Relaxed point defects in ScHf4N4 (I4/m)

Each is one defect in a periodic cell, named by the atoms that it adds and removes. Nearby atoms may have rearranged, and its site needn't be the most stable one. Unless it was free, the lattice is the bulk crystal's, which may come from another functional.

Mn in place of one Sc atom (Hf32MnN32Sc7, net moment 3.2 μB), relaxed in r2SCAN:
72
Lattice="-7.1838 7.1838 0 7.1838 0 8.9952 14.3677 14.3677 17.9904" pbc="T T T"
Mn 0 0 0
N -1.421 4.297 2.25
Hf -4.97 7.969 2.233
Hf 1.361 2.8 4.5
N 0.714 5.01 4.494
N -2.174 6.47 4.494
Hf -2.8 8.545 4.495
Sc 3.592 3.592 6.742
N -1.421 11.481 6.746
N 4.318 1.412 6.751
Hf 0.785 4.97 6.762
N 2.865 5.772 6.751
Hf 2.214 7.969 6.762
Hf -0.785 9.398 6.762
N 6.455 2.187 8.995
Hf 5.814 4.398 8.995
Hf 2.788 5.831 8.995
N 5.006 6.473 8.995
Sc 7.184 7.184 8.995
N 2.187 7.912 8.995
Hf 4.398 8.553 8.995
Hf 1.353 9.972 8.995
N 0.71 12.19 8.995
N 8.596 2.865 11.239
Hf 7.973 4.952 11.238
Hf 4.952 6.395 11.238
N 4.297 8.605 11.245
Hf 6.395 9.415 11.238
Sc 3.592 10.776 11.248
N 5.772 11.502 11.239
N 2.886 12.947 11.245
Hf 2.232 15.157 11.238
Hf 9.984 5.822 13.491
Sc 7.184 7.184 13.478
N 9.357 7.898 13.489
N 6.47 9.357 13.489
Hf 8.545 9.984 13.491
Hf 5.822 11.567 13.495
N 7.898 12.194 13.496
N 5.01 13.654 13.496
Sc 7.184 14.368 13.508
Hf 4.383 15.729 13.495
Hf 12.136 6.395 15.747
N 11.481 8.605 15.741
N 8.596 10.049 15.747
Sc 10.776 10.776 15.737
Hf 7.973 12.136 15.747
N 10.07 12.947 15.741
Hf 9.415 15.157 15.747
Hf 6.395 16.599 15.747
N 5.772 18.686 15.747
N 13.657 9.361 17.99
Hf 13.015 11.579 17.99
Hf 9.97 12.998 17.99
N 12.181 13.639 17.99
N 9.361 15.078 17.99
Hf 11.579 15.72 17.99
Hf 8.553 17.154 17.99
N 7.912 19.365 17.99
N 15.789 10.07 20.24
Hf 15.152 12.154 20.224
Hf 12.154 13.583 20.224
N 11.502 15.78 20.234
Hf 13.583 16.582 20.224
Sc 10.776 17.96 20.244
N 10.049 20.14 20.234
Hf 17.168 13.006 22.49
N 16.541 15.082 22.491
N 13.654 16.541 22.491
Hf 13.006 18.751 22.486
N 15.789 17.254 24.736
Hf 19.338 13.583 24.752

Mn in place of one Hf atom (Hf31MnN32Sc8, net moment 4 μB), relaxed in r2SCAN:
72
Lattice="-7.1838 7.1838 0 7.1838 0 8.9952 14.3677 14.3677 17.9904" pbc="T T T"
N -1.409 4.302 2.243
Hf -4.96 7.98 2.236
Hf 1.364 2.798 4.52
N 0.716 5.007 4.493
N -2.174 6.469 4.498
Hf -2.803 8.546 4.499
N 4.318 1.42 6.752
Sc 3.599 3.593 6.753
Hf 0.791 4.956 6.752
N 2.876 5.77 6.752
Hf 2.224 7.98 6.76
Hf -0.778 9.413 6.769
N -1.409 11.486 6.752
N 6.465 2.176 8.995
Hf 5.852 4.372 8.995
Hf 2.815 5.789 8.995
N 5.017 6.475 8.995
Sc 0.017 7.206 8.995
N 2.196 7.883 8.995
Hf 4.369 8.545 8.995
Mn 1.387 9.973 8.995
N 0.722 12.232 8.995
Hf 7.974 4.938 11.231
Hf 4.955 6.391 11.239
N 4.29 8.609 11.236
Hf 6.38 9.416 11.244
Sc 3.573 10.77 11.231
N 5.757 11.493 11.245
N 2.873 12.941 11.237
Hf 2.235 15.161 11.243
N 8.611 2.882 11.261
Hf 9.981 5.823 13.496
Sc 7.181 7.184 13.489
N 9.351 7.902 13.498
N 6.477 9.354 13.499
Hf 8.547 9.982 13.471
Hf 5.822 11.561 13.498
N 7.9 12.191 13.497
N 5.01 13.653 13.493
Sc 7.181 14.367 13.497
Hf 4.381 15.729 13.491
Hf 12.139 6.391 15.747
N 11.474 8.609 15.75
N 8.611 10.066 15.725
N 10.057 12.941 15.748
Hf 9.419 15.161 15.742
Hf 6.38 16.6 15.742
N 5.757 18.677 15.74
Sc 10.756 10.77 15.754
Hf 7.974 12.121 15.754
Sc 14.359 7.21 17.99
N 13.656 9.36 17.99
Hf 12.996 11.563 17.99
Hf 9.969 13.003 17.99
N 12.198 13.662 17.99
N 9.348 15.075 17.99
Hf 11.552 15.725 17.99
Hf 8.547 17.174 17.99
N 7.899 19.389 17.99
N 15.78 10.061 20.234
Hf 15.159 12.14 20.234
Hf 12.136 13.573 20.235
N 11.502 15.788 20.233
Hf 13.589 16.597 20.217
Sc 10.782 17.961 20.233
N 10.06 20.137 20.234
Hf 17.165 13.007 22.485
N 16.535 15.086 22.483
N 13.661 16.538 22.482
Hf 13.006 18.745 22.483
Hf 19.32 13.573 24.741
N 15.78 17.245 24.742

Mn in place of one N atom (Hf32MnN31Sc8), relaxed in r2SCAN:
72
Lattice="-7.1838 7.1838 0 7.1838 0 8.9952 14.3677 14.3677 17.9904" pbc="T T T"
Hf -4.946 7.96 2.245
N -1.474 4.275 2.311
Hf 1.367 2.783 4.514
N -2.171 6.464 4.492
Sc 0 7.181 4.512
Hf -2.803 8.538 4.488
N 0.721 4.998 4.552
N 4.298 1.415 6.738
Sc 3.582 3.58 6.717
N 2.893 5.763 6.748
Hf -0.79 9.4 6.734
N -1.474 11.459 6.685
Hf 0.792 4.945 6.767
Hf 2.238 7.96 6.75
N 6.45 2.116 8.995
Hf 5.698 4.308 8.995
Hf 2.789 5.806 8.995
N 4.939 6.478 8.995
Sc 0.016 7.178 8.995
N 2.171 7.886 8.995
Hf 4.356 8.555 8.995
Hf 1.337 9.986 8.995
Mn 0.682 12.361 8.995
Hf 4.994 6.377 11.226
N 4.305 8.6 11.245
Hf 6.391 9.416 11.245
Sc 3.582 10.788 11.231
N 5.762 11.5 11.241
Hf 2.223 15.142 11.238
N 8.61 2.836 11.284
Hf 7.983 4.941 11.333
N 2.915 12.961 11.293
N 7.905 12.182 13.438
Hf 9.997 5.821 13.508
N 9.363 7.89 13.5
N 6.467 9.347 13.485
Hf 8.551 9.967 13.476
Hf 5.823 11.559 13.481
N 5.013 13.647 13.498
Hf 4.381 15.722 13.502
N 11.489 8.6 15.74
N 8.61 10.02 15.702
Hf 7.983 12.125 15.653
N 10.099 12.961 15.693
Hf 9.406 15.142 15.747
Hf 6.391 16.6 15.741
N 5.762 18.684 15.745
Hf 12.177 6.377 15.76
Sc 10.766 10.788 15.755
Sc 14.331 7.321 17.99
N 13.621 9.414 17.99
Hf 13.002 11.569 17.99
Hf 10.087 13.046 17.99
N 12.243 13.684 17.99
N 9.414 15.165 17.99
Hf 11.584 15.74 17.99
Hf 8.557 17.195 17.99
N 7.895 19.396 17.99
N 15.784 10.056 20.229
Hf 15.16 12.128 20.219
Hf 12.155 13.582 20.249
N 11.481 15.783 20.248
N 10.077 20.131 20.238
Hf 13.578 16.584 20.252
Sc 10.766 17.948 20.269
Hf 17.181 13.005 22.473
Sc 14.368 14.364 22.473
N 16.547 15.074 22.481
N 13.651 16.53 22.496
Hf 13.007 18.743 22.5
Hf 19.339 13.582 24.728
N 15.784 17.24 24.747
